Relaxed structures: Sb(0001) on MoC(10−10) (tungsten carbide structure)

The metal film is strained to fit the substrate, and the learned potential PET-MAD placed it. DFT then relaxed the substrate's upper half and the film's two nearest planes, with the rest of the film rigid.

The substrate's slab alone (48 C and 48 Mo atoms), relaxed in r2SCAN+rVV10:
96
Lattice="-8.7179 0 0 2.906 -11.2595 0 0 0 30.37" pbc="T T F"
C -5.808 -8.444 5.5
C -2.901 -8.444 5.5
C 0.005 -8.444 5.5
C -5.808 -5.629 5.5
C -2.901 -5.629 5.5
C 0.004 -5.629 5.5
C -5.807 -2.814 5.5
C -2.901 -2.814 5.5
C 0.005 -2.814 5.5
C -8.713 0.001 5.5
C -5.807 0.001 5.5
C -2.901 0.001 5.5
Mo -4.354 -9.851 5.885
Mo -1.448 -9.851 5.885
Mo 1.458 -9.851 5.885
Mo -4.354 -7.036 5.885
Mo -1.448 -7.036 5.885
Mo 1.458 -7.036 5.885
Mo -7.26 -4.221 5.885
Mo -4.354 -4.221 5.885
Mo -1.448 -4.221 5.885
Mo -7.26 -1.406 5.885
Mo -4.354 -1.406 5.885
Mo -1.448 -1.406 5.885
Mo -5.812 -8.445 8.004
Mo -2.906 -8.445 8.004
Mo 0 -8.445 8.004
Mo -5.812 -5.63 8.004
Mo -2.906 -5.63 8.004
Mo 0 -5.63 8.004
Mo -5.812 -2.815 8.004
Mo -2.906 -2.815 8.004
Mo 0 -2.815 8.004
Mo -5.812 0 8.004
Mo -2.906 0 8.004
Mo 0 0 8.004
C -4.359 -9.852 8.832
C -1.453 -9.852 8.832
C 1.453 -9.852 8.832
C -4.359 -7.037 8.832
C -1.453 -7.037 8.832
C 1.453 -7.037 8.832
C -7.265 -4.222 8.832
C -4.359 -4.222 8.832
C -1.453 -4.222 8.832
C -7.265 -1.407 8.832
C -4.359 -1.407 8.832
C -1.453 -1.407 8.832
Mo -4.359 -8.445 10.522
Mo -1.453 -8.445 10.522
Mo 1.453 -8.445 10.522
Mo -4.359 -5.63 10.522
Mo -1.453 -5.63 10.522
Mo 1.453 -5.63 10.522
Mo -7.265 -2.816 10.522
Mo -4.359 -2.816 10.522
Mo -1.453 -2.816 10.522
Mo -7.265 -0.001 10.522
Mo -4.359 -0.001 10.522
Mo -1.453 -0.001 10.522
C -5.812 -9.853 11.348
C -2.906 -9.853 11.348
C 0 -9.853 11.348
C -5.812 -7.038 11.348
C -2.906 -7.038 11.348
C 0 -7.038 11.348
C -5.812 -4.223 11.348
C -2.906 -4.223 11.348
C 0 -4.223 11.348
C -5.812 -1.408 11.348
C -2.906 -1.408 11.348
C 0 -1.408 11.348
Mo -5.812 -8.446 13.058
Mo -2.906 -8.446 13.058
Mo 0 -8.446 13.058
Mo -5.812 -5.631 13.058
Mo -2.906 -5.631 13.058
Mo 0 -5.631 13.058
Mo -5.812 -2.817 13.058
Mo -2.906 -2.817 13.058
Mo 0 -2.817 13.058
Mo -5.812 -0.002 13.058
Mo -2.906 -0.002 13.058
Mo 0 -0.002 13.058
C -4.359 -9.854 13.653
C -1.453 -9.854 13.653
C 1.453 -9.854 13.653
C -4.359 -7.039 13.653
C -1.453 -7.039 13.653
C 1.453 -7.039 13.653
C -7.265 -4.224 13.653
C -4.359 -4.224 13.653
C -1.453 -4.224 13.653
C -7.265 -1.409 13.653
C -4.359 -1.409 13.653
C -1.453 -1.409 13.653

The strained film alone (36 Sb atoms), relaxed in r2SCAN+rVV10:
36
Lattice="-8.7179 0 0 2.906 -11.2595 0 0 0 30.37" pbc="T T F"
Sb -2.495 -9.004 15.918
Sb 1.864 -9.004 15.918
Sb -4.916 -5.25 15.918
Sb -0.557 -5.251 15.918
Sb -7.338 -1.497 15.918
Sb -2.979 -1.497 15.918
Sb -4.723 -7.749 17.42
Sb -0.365 -7.749 17.42
Sb -7.145 -3.996 17.42
Sb -2.786 -3.996 17.42
Sb -5.208 -0.243 17.42
Sb -0.849 -0.243 17.42
Sb -4.438 -10.277 19.724
Sb -0.079 -10.277 19.724
Sb -6.859 -6.524 19.724
Sb -2.5 -6.524 19.724
Sb -4.922 -2.771 19.724
Sb -0.563 -2.771 19.724
Sb -2.339 -9.026 21.234
Sb 2.02 -9.026 21.234
Sb -4.76 -5.273 21.234
Sb -0.402 -5.273 21.234
Sb -7.182 -1.52 21.234
Sb -2.823 -1.52 21.234
Sb -4.599 -7.775 23.505
Sb -0.24 -7.775 23.505
Sb -7.021 -4.022 23.505
Sb -2.662 -4.022 23.505
Sb -5.083 -0.269 23.505
Sb -0.724 -0.269 23.505
Sb -4.438 -10.277 25.015
Sb -0.079 -10.277 25.015
Sb -6.859 -6.524 25.015
Sb -2.5 -6.524 25.015
Sb -4.922 -2.771 25.015
Sb -0.563 -2.771 25.015
